Relaxed structures: amorphous Si50Hf40Al10 oxide

A learned potential made each cell by melting and quenching, and DFT then relaxed it at 0 K.

A cell of the glass, with its volume free (Al4Hf13O66Si17), relaxed in r2SCAN+rVV10:
100
Lattice="10.7964 0 0 0 10.7964 0 0 0 10.7964" pbc="T T T"
O 8.126 0.292 0.175
O 7.556 8.213 0.19
O 5.473 10.522 0.161
Si 1.064 0.721 0.259
O 0.262 5.029 0.478
Hf 5.539 8.437 0.524
O 8.918 3.165 0.78
O 0.457 10.062 0.797
Si 6.733 0.358 1
Hf 9.097 9.516 0.97
O 1.082 1.844 1.444
Si 5.104 2.949 1.355
O 6.298 1.837 1.499
O 3.711 2.359 1.876
Si 0.678 5.128 2.015
Hf 9.903 2.162 2.134
O 4.435 8.762 2.099
O 7.048 9.947 2.097
O 5.488 4.322 2.156
O 2.259 4.832 2.266
O 9.382 0.278 2.512
O 0.092 6.467 2.699
O 0.122 3.802 2.856
O 9.419 8.629 2.889
Hf 2.226 3.004 3.049
O 2.368 10.227 3.274
O 8.254 6.424 3.42
Si 9.72 7.165 3.545
Si 3.667 9.177 3.457
Si 5.536 4.496 3.754
Hf 8.238 10.158 3.932
O 0.761 1.528 3.985
O 9.032 2.499 3.973
O 7.058 0.929 4.22
O 5.75 6.047 4.189
O 3.203 7.829 4.164
O 4.219 3.641 4.319
O 6.798 3.69 4.275
Si 1.862 0.401 4.471
O 4.61 10.011 4.478
Si 7.142 6.82 4.553
O 6.964 8.477 4.564
O 3.09 1.518 4.721
Si 7.558 2.363 4.742
O 1.556 3.828 4.995
O 10.047 7.254 5.145
Hf 10.472 2.984 5.393
Si 4.095 2.502 5.544
Al 5.719 9.376 5.582
O 9.801 4.744 5.811
O 3.372 5.607 5.809
Al 3.387 7.303 5.785
O 8.926 10.308 5.797
O 1.388 10.433 5.783
O 7.752 6.386 5.988
O 5.464 2.018 6.116
O 8.015 2.583 6.274
Si 2.311 4.545 6.255
Si 9.381 6.217 6.268
O 5.071 7.947 6.435
O 2.144 8.034 6.708
O 3.231 3.198 6.795
O 6.512 10.321 6.772
O 0.058 2.01 6.985
Si 1.899 9.557 7.062
Si 8.1 10.293 7.218
O 1.312 4.968 7.406
O 3.299 10.243 7.561
Hf 6.706 2.111 7.78
O 9.678 6.469 7.842
Si 5.373 7.592 8.027
O 5.393 4.043 8.126
O 8.409 8.964 8.075
O 8.141 0.802 8.18
O 4.122 6.665 8.332
O 0.883 9.605 8.335
O 6.698 6.71 8.456
Al 0.145 2.208 8.677
O 4.877 1.457 8.809
Hf 3.739 3.174 8.966
O 5.479 8.879 9.02
O 1.732 2.902 9.141
O 10.053 3.72 9.166
Hf 8.58 7.434 9.244
O 7.45 3.281 9.342
Hf 4.127 10.442 9.328
Hf 1.049 4.95 9.398
Hf 6.15 5.065 9.645
O 3.046 4.903 9.838
O 1.589 6.89 9.772
Al 3.406 6.699 9.925
O 10.716 1.145 10.012
Si 8.757 3.87 10.142
Hf 1.225 8.83 10.078
O 8.171 5.427 10.215
O 2.444 0.246 10.337
O 3.346 8.559 10.34
O 10.056 8.226 10.407
O 5.041 3.493 10.623
O 5.074 6.511 10.774

A cell of the glass, with its volume free (Al2Hf14O65Si17), relaxed in r2SCAN+rVV10:
98
Lattice="11.2066 0 0 0 11.2066 0 0 0 11.2066" pbc="T T T"
O 5.984 2.733 0.067
O 1.267 6.885 0.056
O 9.615 6.217 0.219
O 7.906 0.347 0.299
O 10.962 3.989 0.343
Si 2.555 7.556 0.646
O 3.634 3.78 1.111
O 4.686 10.932 1.203
Hf 1.637 3.694 1.288
O 0.221 10.492 1.274
Si 5.126 3.225 1.415
O 8.958 9.344 1.354
O 3.55 6.635 1.575
O 7.484 7.259 1.678
O 8.705 3.229 1.818
Hf 10.022 5.014 1.839
Hf 5.639 6.361 1.821
O 2.206 8.682 1.853
O 6.004 4.506 1.972
O 0.745 5.145 2.261
Si 7.871 8.721 2.405
Si 0.883 9.625 2.436
O 5.138 2.093 2.525
O 6.552 9.569 2.506
Hf 5.862 0.26 2.774
O 1.356 2.433 2.757
O 7.709 1.095 3.079
O 0.007 8.435 3.114
Si 8.619 2.379 3.283
O 9.69 6.239 3.335
O 1.492 10.639 3.488
O 10.182 2.069 3.647
O 5.117 7.045 3.585
Hf 3.246 7.461 3.561
O 8.639 8.549 3.801
Si 10.008 7.685 3.944
Si 0.461 2.533 4.108
O 2.385 5.986 4.421
O 8.166 3.346 4.545
O 5.048 11.094 4.519
O 0.503 4.043 4.717
O 3.298 9.05 4.67
Al 1.302 11.058 5.123
O 1.054 1.589 5.311
Si 1.823 4.785 5.326
Si 4.087 10.217 5.439
O 2.949 3.625 5.537
O 10.381 7.628 5.499
O 0.062 10.174 5.873
O 2.897 0.058 5.989
Si 8.361 3.045 6.132
O 7.408 1.758 6.5
Si 11.073 8.704 6.495
O 9.879 2.673 6.571
Hf 2.94 2.061 6.659
O 4.779 9.562 6.713
O 1.472 5.395 6.769
O 1.365 8.109 6.763
O 7.965 4.284 7.142
O 4.679 2.22 7.428
Si 1.595 6.762 7.633
O 7.038 10.465 7.59
Si 7.582 0.762 7.771
O 10.181 8.908 7.815
O 9.19 0.574 7.958
Si 5.715 9.621 8.01
O 1.613 2.598 8.217
Hf 10.632 2.198 8.325
O 3.046 6.854 8.317
O 5.916 8.068 8.458
Al 10.174 10.44 8.519
Si 8.548 4.707 8.615
O 0.333 0.357 8.719
O 0.378 6.674 8.668
O 10.136 4.259 8.823
O 5.218 4.898 8.793
O 8.328 6.261 8.976
O 7.044 1.516 9.111
Hf 5.52 2.992 9.117
Hf 4.739 6.721 9.243
O 4.993 10.45 9.194
Si 2.239 2.946 9.737
O 3.747 2.485 9.827
O 7.73 3.857 9.756
O 1.879 4.474 10.124
O 9.892 1.878 10.224
Hf 0.089 5.573 10.226
O 9.939 10.314 10.286
O 7.698 9.052 10.362
O 2.131 10.666 10.52
Hf 7.884 7.13 10.693
Hf 0.435 0.334 10.825
O 3.642 8.165 10.771
Hf 3.957 10.207 10.815
O 1.443 2.113 10.918
O 5.951 6.578 10.955
Hf 8.094 2.274 11.051
Si 8.588 10.129 11.194

A cell of the glass, with its volume free (Al4Hf14O68Si17), relaxed in r2SCAN+rVV10:
103
Lattice="11.2137 0 0 0 11.2137 0 0 0 11.2137" pbc="T T T"
Si 10.009 9.336 0.11
Al 2.046 9.556 0.095
O 7.078 9.27 0.312
O 9.812 1.988 0.468
O 6.449 5.434 0.56
O 9.305 10.713 0.696
Hf 6.476 11.135 0.885
O 3.454 4.987 0.962
O 9.878 7.983 0.966
O 0.82 6.508 1.142
Si 10.444 6.454 1.128
Hf 6.633 7.404 1.093
O 0.36 3.449 1.242
O 2.808 2.374 1.299
Si 6.99 3.025 1.277
O 8.363 3.915 1.338
O 2.474 10.687 1.35
Al 5.025 5.125 1.57
O 7.262 1.544 1.805
Al 9.883 3.125 1.864
Si 1.534 2.722 2.215
O 5.839 3.691 2.345
O 5.229 10.919 2.375
O 9.87 5.887 2.543
O 5.262 6.583 2.49
O 0.992 1.233 2.687
O 7.797 7.451 2.725
Si 1.811 11.046 2.815
O 0.81 9.85 3.226
O 1.727 3.692 3.456
Si 9.077 6.951 3.535
O 9.996 2.978 3.569
Si 4.57 0.38 3.691
O 4.469 1.996 3.682
O 10.172 8.098 3.806
Si 5.22 3.374 3.937
O 3.03 11.11 3.87
O 4.193 4.623 4.108
O 5.525 8.653 4.288
O 2.821 6.848 4.429
Hf 4.792 6.834 4.439
Si 11.037 9.32 4.388
Hf 2.164 5.08 4.846
O 10.006 10.504 4.805
O 5.513 0.034 4.937
Si 10.598 3.304 5.001
O 8.715 6.245 4.957
O 6.344 3.392 5.069
O 0.02 4.828 5.262
Si 5.977 9.756 5.361
O 0.464 2.253 5.585
O 7.573 9.789 5.574
O 0.609 8.779 5.707
O 5.713 6.025 5.994
Si 8.993 10.348 6.078
O 9.379 3.44 6.166
Hf 9.628 5.579 6.527
O 2.678 5.073 6.716
O 5.137 9.41 6.683
O 8.914 0.552 6.822
Hf 6.483 4.425 6.808
O 9.633 9.209 7.046
Si 1.031 2.028 7.1
Si 11.098 8.48 7.149
O 10.814 6.888 7.329
O 0.892 0.46 7.411
O 2.483 2.58 7.4
O 8.083 5.26 7.782
Hf 9.095 2.183 7.855
O 7.169 2.554 7.961
O 11.163 2.821 8.101
O 5.124 3.976 8.156
Si 5.352 9.804 8.226
Hf 3.15 4.184 8.399
O 0.713 9.064 8.383
O 5.275 0.197 8.458
O 6.779 9.236 8.666
O 4.192 8.87 8.929
Hf 0.623 10.882 9.158
Hf 5.757 1.93 9.33
O 3.499 6.178 9.446
O 9.979 0.776 9.454
O 9.212 3.477 9.579
O 3.824 2.554 9.723
O 1.485 4.42 9.857
Al 7.74 8.648 9.906
O 9.391 9.163 9.86
Si 3.957 7.683 9.956
O 2.474 10.65 9.992
Hf 11.145 3.115 10.247
O 1.123 1.541 10.258
O 7.565 0.773 10.406
O 7.764 6.965 10.447
Hf 8.071 4.948 10.521
Si 9.118 0.766 10.86
O 6.591 3.167 10.901
O 2.559 7.954 10.865
O 5.047 0.725 11.043
Hf 3.05 1.201 10.961
O 9.956 5.439 11.145
Hf 2.168 5.844 11.106
O 5.038 7.639 11.111
O 0.335 9.763 11.116

A cell of the glass, with its volume free (Al4Hf13O66Si17), relaxed in r2SCAN+rVV10:
100
Lattice="11.1288 0 0 0 11.1288 0 0 0 11.1288" pbc="T T T"
O 0.92 9.944 0.013
O 2.316 5.351 0.072
O 4.859 6.309 0.05
Hf 9.607 2.536 0.238
Hf 6.633 10.999 0.171
O 3.218 1.132 0.448
O 7.567 6.975 0.427
O 6.534 4.156 0.543
O 7.737 1.669 0.688
Hf 0.265 5.678 0.826
Hf 1.485 0.311 1.098
Al 3.743 5.278 1.124
O 0.083 1.672 1.231
O 1.377 7.652 1.313
O 6.704 9.287 1.545
O 3.916 9.122 1.697
O 4.154 3.725 1.831
Si 7.247 7.729 1.798
O 5.631 0.51 1.918
O 1.004 4.387 2.127
Hf 4.085 1.842 2.19
O 10.17 6.198 2.223
O 9.412 2.966 2.388
O 5.974 6.946 2.439
O 3.407 6.409 2.487
O 1.668 10.239 2.717
O 2.149 1.64 2.764
Hf 0.353 2.819 3.012
O 8.309 7.7 3.004
Hf 2.322 8.307 3.02
Hf 5.269 10.009 3.118
Si 9.157 6.373 3.44
Si 4.734 6.718 3.411
O 8.231 5.023 3.607
O 4.051 0.377 3.814
Si 8.714 3.484 3.778
O 0.661 7.942 3.922
O 4.315 8.159 4.028
O 4.967 5.417 4.283
Hf 2.106 0.21 4.437
O 0.22 1.015 4.362
O 7.564 2.549 4.405
O 6.52 9.962 4.635
O 1.502 3.329 4.697
O 10.059 3.324 4.72
O 9.809 6.568 4.9
O 2.508 9.474 5.151
Si 0.112 7.254 5.264
O 5.269 3.063 5.445
O 1.218 6.033 5.427
Si 1.716 4.556 5.723
Si 4.794 4.595 5.654
Si 6.744 2.443 5.833
Hf 0.013 2.109 6.016
O 3.255 4.571 6.136
Si 6.221 10.465 6.154
O 6.608 0.899 6.254
O 1.875 1.014 6.406
O 4.623 10.308 6.374
O 11.035 8.285 6.468
Si 3.409 9.24 6.545
O 5.641 5.426 6.724
O 0.731 3.906 6.917
O 7.394 3.296 6.998
O 3.959 7.8 6.986
O 6.957 9.621 7.32
O 10.21 1.127 7.388
O 2.463 9.91 7.702
Si 2.345 0.391 7.897
O 0.146 6.247 7.996
O 9.613 4.253 8.222
Si 11.122 4.706 8.224
Hf 4.944 6.497 8.172
Al 7.881 4.146 8.42
Hf 10.412 8.029 8.359
O 3.671 1.034 8.491
O 8.455 7.85 8.502
O 10.486 9.958 8.729
Si 10.666 0.413 8.795
O 3.309 5.63 8.754
Si 7.251 8.906 8.755
O 1.152 0.755 8.939
O 6.704 5.377 9.124
O 5.859 8.075 9.241
O 1.049 4.175 9.353
Si 2.565 4.608 9.747
O 7.964 3.057 9.82
O 7.608 9.99 9.908
O 9.994 1.141 10.046
Al 3.966 1.718 10.026
O 3.529 3.378 10.02
O 2.726 8.286 10.246
O 0.103 7.487 10.29
O 5.677 1.745 10.498
O 4.977 10.32 10.565
Si 6.85 2.779 10.949
Al 6.547 5.721 10.864
Si 1.266 8.379 10.978
Hf 4.482 8.477 10.999
O 10.175 4.385 11.112

A cell of the glass, with its volume free (Al4Hf14O68Si17), relaxed in r2SCAN+rVV10:
103
Lattice="11.1575 0 0 0 11.1575 0 0 0 11.1575" pbc="T T T"
O 3.439 10.953 0.105
O 6.645 0.114 0.212
O 9.077 1.769 0.179
O 2.447 3.411 0.166
Al 8.405 3.536 0.19
O 3.442 8.079 0.611
Si 3.95 3.693 0.676
O 10.716 6.388 0.891
O 4.799 2.362 0.984
Al 8.045 0.573 1.092
O 0.822 9.677 1.067
Hf 10.064 8.889 1.288
O 8.275 7.93 1.422
Hf 2.673 9.802 1.498
O 7.974 3.88 1.827
O 9.011 10.502 1.895
O 4.005 4.644 2.011
O 1.83 6.5 2.099
O 5.751 7.057 2.097
Hf 3.773 6.761 2.289
Si 0.251 6.515 2.367
Si 7.151 7.759 2.528
O 7.596 1.318 2.619
O 4.184 11.009 2.617
O 10.831 7.957 2.865
O 3.004 2.351 3.136
O 3.544 8.602 3.073
O 6.698 9.251 3.174
O 1.782 11.011 3.291
O 11.016 5.359 3.427
Si 3.151 0.817 3.462
Hf 7.493 3.147 3.559
O 7.726 6.807 3.785
Hf 8.331 10.974 3.921
O 10.316 0.338 4.004
Hf 4.069 3.947 3.957
Hf 4.942 9.648 4.112
O 5.547 2.41 4.165
O 6.05 4.78 4.207
O 3.548 5.972 4.266
Si 0.551 10.888 4.447
O 8.796 4.011 4.848
Si 6.656 6.195 4.827
O 8.877 9.289 4.784
O 3.882 0.487 4.908
O 6.279 11.062 4.994
O 8.141 1.598 5.095
O 5.562 7.377 5.127
Si 5.338 1.208 5.233
Hf 10.36 5.227 5.238
O 0.348 9.449 5.207
O 0.009 3.108 5.403
O 2.897 3.506 5.481
Al 3.852 7.184 5.543
O 1.375 0.619 5.558
O 3.682 8.986 5.621
O 10.26 7.115 5.721
Si 10.066 8.718 5.691
Si 1.433 3.498 6.093
O 1.081 5.1 6.339
O 7.3 5.777 6.265
Hf 9.289 2.534 6.406
O 5.101 1.944 6.651
O 10.418 1.016 7.034
Si 0.843 0.894 7.052
O 3.101 7.059 7.109
O 9.691 9.208 7.209
O 9.814 4.315 7.316
O 1.56 2.381 7.377
Hf 2.766 9.307 7.447
O 7.318 3.321 7.503
O 4.063 10.901 7.632
Si 7.134 5.016 7.675
O 1.044 8.243 7.926
Si 4.603 1.182 7.992
Hf 1.473 6.178 8.041
O 1.246 10.797 8.003
O 5.592 5.068 8.146
O 8.786 1.833 8.727
O 3.009 4.737 8.659
O 8.198 5.535 8.732
Hf 10.788 9.515 8.74
O 6.078 1.199 8.837
Si 7.248 2.381 8.892
Si 9.826 4.96 8.865
O 10.58 6.451 8.885
O 0.57 4.47 8.956
O 3.718 1.908 9.16
Si 4.449 5.232 9.261
O 3.247 9.014 9.311
Hf 1.81 3.045 9.5
O 4.413 6.778 9.698
O 0.205 1.897 9.785
Si 9.871 1.334 9.935
O 9.87 10.907 9.858
O 1.802 6.868 10.092
Si 3.224 7.716 10.218
O 7.039 3.126 10.27
O 9.606 4.216 10.297
O 10.475 8.468 10.434
Al 0.042 6.88 10.495
O 4.732 4.468 10.645
Hf 4.969 0.903 10.88

A cell of the glass, with its volume free (Al2Hf14O65Si17), relaxed in r2SCAN+rVV10:
98
Lattice="10.9564 0 0 0 10.9564 0 0 0 10.9564" pbc="T T T"
O 10.298 4.787 0.219
O 10.492 9.924 0.298
O 4.841 0.375 0.36
Hf 4.926 2.476 0.37
Al 10.896 3.12 0.403
O 5.906 6.541 0.505
Hf 1.402 9.418 0.7
O 6.413 9.512 0.725
O 7.893 4.817 1.248
O 1.305 3.84 1.281
Si 5.164 10.233 1.485
O 9.957 2.241 1.6
Si 6.912 6.067 1.644
O 3.455 2.357 1.71
O 6.303 2.657 1.691
Hf 1.044 6.057 1.697
O 3.801 9.359 1.672
O 10.499 7.252 1.783
O 7.805 7.394 1.872
Si 2.463 3.393 2.348
O 1.381 10.635 2.267
O 2.015 7.754 2.433
O 2.88 4.952 2.774
O 4.559 7.253 2.927
O 5.72 10.823 2.867
Si 3.404 8.389 2.955
Si 9.521 1.877 3.072
O 6.316 5.436 3.088
Hf 9.335 8.11 3.136
O 7.966 1.3 3.24
Hf 7.026 3.371 3.244
O 8.108 9.659 3.344
O 0.518 5.372 3.646
Si 0.64 10.642 3.697
Si 7.126 10.85 3.691
O 1.94 2.824 3.777
O 10.564 0.984 3.894
O 9.118 3.32 3.883
O 10.787 9.271 3.856
Si 5.301 6.405 4.038
O 3.453 9.13 4.344
O 5.763 2.967 4.56
O 9.224 6.738 4.634
Hf 2.325 4.918 4.811
O 1.692 0.044 4.911
O 6.245 7.347 4.941
Hf 10.194 4.668 4.984
O 4.368 5.494 4.983
O 6.677 0.024 5.214
Hf 1.917 1.965 5.679
O 0.716 3.682 5.772
Al 3.045 9.933 5.828
O 3.27 3.403 5.922
O 1.744 6.518 5.862
O 6.855 5.15 6.19
Hf 5.252 3.91 6.314
Si 9.382 7.011 6.299
Si 6.65 6.739 6.409
O 3.487 0.685 6.521
O 10.553 8.066 6.508
O 9.751 5.503 6.721
Si 1.151 7.692 6.849
O 1.974 9.056 6.85
Hf 5.679 0.381 6.861
O 7.978 7.528 6.894
O 4.618 9.359 6.888
O 6.262 2.368 7.164
O 5.468 6.955 7.465
O 1.243 1.448 7.62
O 9.579 2.154 7.723
O 7.229 0.179 8.052
O 4.509 4.431 8.071
Si 4.778 8.27 8.108
O 1.056 7.1 8.362
Si 10.801 1.499 8.526
Hf 7.778 2.253 8.633
O 4.728 0.177 8.748
Hf 2.869 0.749 8.841
O 10.462 10.875 8.824
O 3.503 7.731 8.954
O 5.867 8.78 9.224
Si 3.71 4.202 9.425
Si 2.214 6.854 9.441
O 3.277 2.569 9.546
O 2.471 5.252 9.551
O 8.282 3.836 9.706
O 6.259 1.908 9.905
O 0.251 2.22 9.916
O 8.346 9.353 9.897
Hf 6.476 10.813 9.925
O 8.418 6.436 10.146
Si 9.503 10.482 10.085
O 2.194 10.475 10.21
O 8.473 0.816 10.254
Hf 7.146 7.873 10.584
O 4.619 4.332 10.741
Si 8.744 4.976 10.729
O 1.694 7.346 10.919
